Relaxed structures: P6/mmm SrAg5(10-10) on C2/m Al2O3(100)

2 cells of SrAg5(10-10) on 3 of Al2O3(100), with [1-210] along [001]; the film is strained by −1.5% and −4.3% in the plane and +3.9% along its normal. The learned potential PET-MAD placed the film on the substrate, for up to three pairs of terminations. DFT then relaxed up to 6 Å on each side of the interface, with the rest of the substrate held and the rest of the film rigid, and the same atoms of each slab alone.

The interface (30 Ag, 48 Al, 72 O and 6 Sr atoms), relaxed in r2SCAN+rVV10:
156
Lattice="0 5.6097 0 -8.7086 0 0 0 0 50.4" pbc="T T F"
O -7.257 1.139 6.696
O -4.354 1.139 6.696
O -1.451 1.139 6.696
O -7.258 4.311 6.721
O -4.355 4.311 6.721
O -1.452 4.311 6.721
Al -5.805 5.534 6.955
Al -2.902 5.534 6.955
Al 0 5.534 6.955
Al -7.256 2.719 7.535
Al -4.354 2.719 7.535
Al -1.451 2.719 7.535
O -5.805 2.703 8.55
O -2.902 2.703 8.55
O 0.001 2.703 8.55
O -5.805 5.559 8.774
O -2.902 5.559 8.774
O 0.001 5.559 8.774
Al -7.256 5.522 9.74
Al -4.354 5.522 9.74
Al -1.451 5.522 9.74
Al -5.805 2.798 10.431
Al -2.902 2.798 10.431
Al 0.001 2.798 10.431
O -7.256 3.965 10.524
O -4.354 3.965 10.524
O -1.451 3.965 10.524
O -7.256 1.454 10.63
O -4.353 1.454 10.63
O -1.451 1.454 10.63
O -5.806 2.636 12.377
O -2.903 2.636 12.377
O 0 2.636 12.377
O -5.806 0.106 12.506
O -2.903 0.106 12.506
O 0 0.106 12.506
Al -7.257 1.284 12.547
Al -4.354 1.284 12.547
Al -1.451 1.284 12.547
Al -5.806 4.162 13.315
Al -2.903 4.162 13.315
Al 0 4.162 13.315
O -7.257 4.113 14.297
O -4.354 4.113 14.297
O -1.451 4.113 14.297
O -7.257 1.406 14.406
O -4.354 1.406 14.406
O -1.451 1.406 14.406
Al -5.806 1.357 15.388
Al -2.903 1.357 15.388
Al 0 1.357 15.388
Al -7.257 4.235 16.156
Al -4.354 4.235 16.156
Al -1.451 4.235 16.156
O -5.806 5.413 16.198
O -2.903 5.413 16.198
O 0 5.413 16.198
O -5.806 2.883 16.326
O -2.903 2.883 16.326
O 0 2.883 16.326
O -7.257 4.061 18.079
O -4.354 4.061 18.079
O -1.451 4.061 18.079
O -7.257 1.531 18.207
O -4.354 1.531 18.207
O -1.451 1.531 18.207
Al -5.806 2.709 18.249
Al -2.903 2.709 18.249
Al 0 2.709 18.249
Al -7.257 5.587 19.017
Al -4.354 5.587 19.017
Al -1.451 5.587 19.017
O -5.806 5.538 19.999
O -2.903 5.538 19.999
O 0 5.538 19.999
O -5.806 2.831 20.108
O -2.903 2.831 20.108
O 0 2.831 20.108
Al -7.257 2.782 21.09
Al -4.354 2.782 21.09
Al -1.451 2.782 21.09
Al -5.806 0.05 21.858
Al -2.903 0.05 21.858
Al 0 0.05 21.858
O -7.257 1.228 21.9
O -4.354 1.228 21.9
O -1.451 1.228 21.9
O -7.257 4.308 22.028
O -4.354 4.308 22.028
O -1.451 4.308 22.028
O -8.694 5.48 23.785
O -5.807 5.488 23.803
O -2.911 5.48 23.782
O -8.693 2.944 23.9
O -5.808 2.938 23.927
O -2.911 2.943 23.893
Al -4.355 4.122 23.95
Al -1.45 4.115 23.941
Al -7.252 4.126 23.952
Al -8.677 1.397 24.727
Al -2.923 1.397 24.718
Al -5.81 1.397 24.784
O -1.446 1.365 25.656
O -7.262 1.371 25.784
O -4.349 1.369 25.754
O -7.256 4.233 25.821
O -4.349 4.233 25.808
O -1.447 4.23 25.78
Al -5.798 4.208 26.784
Al -2.891 4.207 26.773
Al -0.009 4.207 26.777
Al -1.456 1.393 27.474
O -2.844 0.113 27.704
O -0.076 0.102 27.739
Al -7.266 1.398 27.723
Al -4.324 1.396 27.665
O -5.778 2.703 27.745
O -2.845 2.671 27.663
O -0.074 2.682 27.698
O -5.778 0.087 27.776
Sr -5.592 4.229 30.127
Sr -1.175 4.256 30.077
Ag -3.493 1.441 30.337
Ag -7.674 1.442 30.366
Ag -1.224 1.443 31.907
Ag -5.571 1.409 32.07
Ag -7.78 0.013 32.811
Ag -3.364 0.013 32.798
Ag -7.762 2.827 32.831
Ag -3.383 2.83 32.813
Ag -5.57 4.242 33.631
Ag -1.222 4.22 33.659
Sr -5.575 1.427 35.352
Sr -1.221 1.427 35.352
Ag -7.752 4.231 35.352
Ag -3.398 4.231 35.352
Ag -5.575 4.231 37.045
Ag -1.22 4.231 37.045
Ag -7.752 0.023 37.915
Ag -3.398 0.023 37.915
Ag -7.752 2.828 37.913
Ag -3.397 2.828 37.913
Ag -5.574 1.427 38.784
Ag -1.22 1.427 38.784
Ag -7.753 1.427 40.44
Ag -3.399 1.427 40.44
Sr -5.578 4.232 40.475
Sr -1.224 4.232 40.475
Ag -5.58 1.428 42.199
Ag -1.225 1.428 42.199
Ag -7.755 2.867 42.887
Ag -3.401 2.867 42.887
Ag -7.755 5.599 42.888
Ag -3.401 5.599 42.888
Ag -5.58 4.232 43.756
Ag -1.225 4.232 43.756

The strained slab of P6/mmm SrAg5(10-10) alone (30 Ag and 6 Sr atoms), relaxed in r2SCAN+rVV10:
36
Lattice="0 5.6097 0 -8.7086 0 0 0 0 26.88" pbc="T T F"
Ag -7.71 1.406 6.667
Ag -3.356 1.406 6.667
Sr -5.532 4.21 6.734
Sr -1.178 4.21 6.734
Ag -5.533 1.405 8.376
Ag -1.178 1.405 8.376
Ag -7.71 -0.001 9.199
Ag -3.356 -0.001 9.199
Ag -7.71 2.811 9.2
Ag -3.356 2.811 9.2
Ag -5.532 4.21 10.087
Ag -1.178 4.21 10.087
Sr -5.532 1.406 11.768
Sr -1.177 1.406 11.768
Ag -7.709 4.21 11.769
Ag -3.355 4.21 11.769
Ag -5.532 4.21 13.461
Ag -1.177 4.21 13.461
Ag -7.709 0.003 14.332
Ag -3.354 0.003 14.332
Ag -7.709 2.807 14.33
Ag -3.354 2.807 14.33
Ag -5.531 1.406 15.2
Ag -1.177 1.406 15.2
Ag -7.71 1.406 16.856
Ag -3.356 1.406 16.856
Sr -5.535 4.212 16.892
Sr -1.181 4.212 16.892
Ag -5.536 1.407 18.615
Ag -1.182 1.407 18.615
Ag -7.712 2.846 19.304
Ag -3.358 2.846 19.304
Ag -7.712 5.578 19.305
Ag -3.358 5.578 19.305
Ag -5.537 4.211 20.172
Ag -1.182 4.211 20.172

The interface (30 Ag, 48 Al, 72 O and 6 Sr atoms), relaxed in r2SCAN+rVV10:
156
Lattice="0 5.6097 0 -8.7086 0 0 0 0 50.4" pbc="T T F"
O -7.257 1.139 6.776
O -4.354 1.139 6.776
O -1.451 1.139 6.776
O -7.258 4.311 6.801
O -4.355 4.311 6.801
O -1.452 4.311 6.801
Al -5.805 5.534 7.035
Al -2.902 5.534 7.035
Al 0 5.534 7.035
Al -7.256 2.719 7.615
Al -4.354 2.719 7.615
Al -1.451 2.719 7.615
O -5.805 2.703 8.63
O -2.902 2.703 8.63
O 0.001 2.703 8.63
O -5.805 5.559 8.854
O -2.902 5.559 8.854
O 0.001 5.559 8.854
Al -7.256 5.522 9.82
Al -4.354 5.522 9.82
Al -1.451 5.522 9.82
Al -5.805 2.798 10.511
Al -2.902 2.798 10.511
Al 0.001 2.798 10.511
O -7.256 3.965 10.604
O -4.354 3.965 10.604
O -1.451 3.965 10.604
O -7.256 1.454 10.709
O -4.353 1.454 10.709
O -1.451 1.454 10.709
O -5.806 2.636 12.457
O -2.903 2.636 12.457
O 0 2.636 12.457
O -5.806 0.106 12.586
O -2.903 0.106 12.586
O 0 0.106 12.586
Al -7.257 1.284 12.627
Al -4.354 1.284 12.627
Al -1.451 1.284 12.627
Al -5.806 4.162 13.395
Al -2.903 4.162 13.395
Al 0 4.162 13.395
O -7.257 4.113 14.377
O -4.354 4.113 14.377
O -1.451 4.113 14.377
O -7.257 1.406 14.486
O -4.354 1.406 14.486
O -1.451 1.406 14.486
Al -5.806 1.357 15.468
Al -2.903 1.357 15.468
Al 0 1.357 15.468
Al -7.257 4.235 16.236
Al -4.354 4.235 16.236
Al -1.451 4.235 16.236
O -5.806 5.413 16.278
O -2.903 5.413 16.278
O 0 5.413 16.278
O -5.806 2.883 16.406
O -2.903 2.883 16.406
O 0 2.883 16.406
O -7.257 4.061 18.159
O -4.354 4.061 18.159
O -1.451 4.061 18.159
O -7.257 1.531 18.287
O -4.354 1.531 18.287
O -1.451 1.531 18.287
Al -5.806 2.709 18.329
Al -2.903 2.709 18.329
Al 0 2.709 18.329
Al -7.257 5.587 19.097
Al -4.354 5.587 19.097
Al -1.451 5.587 19.097
O -5.806 5.538 20.079
O -2.903 5.538 20.079
O 0 5.538 20.079
O -5.806 2.831 20.188
O -2.903 2.831 20.188
O 0 2.831 20.188
Al -7.257 2.782 21.17
Al -4.354 2.782 21.17
Al -1.451 2.782 21.17
Al -5.806 0.05 21.938
Al -2.903 0.05 21.938
Al 0 0.05 21.938
O -7.257 1.228 21.98
O -4.354 1.228 21.98
O -1.451 1.228 21.98
O -7.257 4.308 22.108
O -4.354 4.308 22.108
O -1.451 4.308 22.108
O -5.806 5.485 23.866
O -2.903 5.485 23.866
O -0.001 5.485 23.866
O -5.806 2.97 23.98
O -2.904 2.971 23.984
O -0.001 2.97 23.979
Al -4.356 4.14 24.049
Al -1.451 4.14 24.049
Al -7.258 4.139 24.052
Al -5.806 1.414 24.766
Al -2.904 1.413 24.767
Al -0.001 1.414 24.766
O -7.258 1.385 25.734
O -4.355 1.375 25.739
O -1.453 1.378 25.738
O -7.258 4.237 25.934
O -4.358 4.236 25.931
O -1.449 4.236 25.932
Al -5.807 4.219 26.941
Al -2.904 4.203 26.926
Al -0.001 4.223 26.944
Al -7.26 1.425 27.559
Al -4.362 1.413 27.565
Al -1.445 1.416 27.563
O -8.704 0.193 27.774
O -5.815 0.186 27.78
O -2.903 0.17 27.78
O -5.806 2.638 27.765
O -2.904 2.626 27.758
O -0.002 2.643 27.767
Ag -7.123 4.891 30.15
Ag -2.781 4.903 30.164
Ag -0.592 0.616 31.041
Ag -4.953 3.49 30.979
Ag -0.598 3.491 30.958
Ag -4.959 0.615 31.065
Ag -7.133 2.077 31.676
Ag -2.773 2.072 31.661
Sr -7.134 4.88 33.431
Sr -2.774 4.879 33.421
Ag -4.952 2.091 33.462
Ag -0.602 2.09 33.455
Ag -7.131 2.084 35.125
Ag -2.777 2.084 35.125
Ag -4.954 0.681 35.994
Ag -0.6 0.681 35.994
Ag -4.954 3.486 35.995
Ag -0.6 3.486 35.995
Ag -7.131 4.889 36.864
Ag -2.777 4.889 36.864
Sr -7.131 2.084 38.557
Sr -2.777 2.084 38.557
Ag -4.954 4.889 38.558
Ag -0.6 4.889 38.558
Ag -7.132 4.889 40.223
Ag -2.778 4.889 40.223
Ag -4.956 0.673 41.106
Ag -0.601 0.673 41.106
Ag -4.956 3.488 41.103
Ag -0.602 3.488 41.103
Ag -7.133 2.084 41.944
Ag -2.779 2.084 41.944
Sr -7.132 4.888 43.548
Sr -2.777 4.888 43.548
Ag -4.959 2.084 43.624
Ag -0.604 2.084 43.624

The strained slab of P6/mmm SrAg5(10-10) alone (30 Ag and 6 Sr atoms), relaxed in r2SCAN+rVV10:
36
Lattice="0 5.6097 0 -8.7086 0 0 0 0 26.88" pbc="T T F"
Ag -7.143 4.867 6.703
Ag -2.789 4.9 6.71
Ag -4.975 0.639 7.576
Ag -0.597 0.642 7.572
Ag -4.955 3.516 7.576
Ag -0.618 3.52 7.58
Ag -7.14 2.092 8.268
Ag -2.785 2.067 8.256
Ag -4.958 2.08 10.023
Ag -0.609 2.077 10.023
Sr -7.135 4.888 9.986
Sr -2.779 4.881 9.987
Ag -7.136 2.078 11.678
Ag -2.782 2.078 11.678
Ag -4.959 0.675 12.547
Ag -0.605 0.675 12.547
Ag -4.959 3.48 12.549
Ag -0.605 3.48 12.549
Ag -7.136 4.883 13.417
Ag -2.782 4.883 13.417
Sr -7.137 2.078 15.11
Sr -2.782 2.078 15.11
Ag -4.96 4.883 15.111
Ag -0.605 4.883 15.111
Ag -7.138 4.883 16.776
Ag -2.783 4.883 16.776
Ag -4.961 0.667 17.659
Ag -0.607 0.667 17.659
Ag -4.961 3.482 17.656
Ag -0.607 3.482 17.656
Ag -7.139 2.078 18.497
Ag -2.784 2.078 18.497
Sr -7.137 4.882 20.102
Sr -2.783 4.882 20.102
Ag -4.964 2.078 20.177
Ag -0.61 2.078 20.177
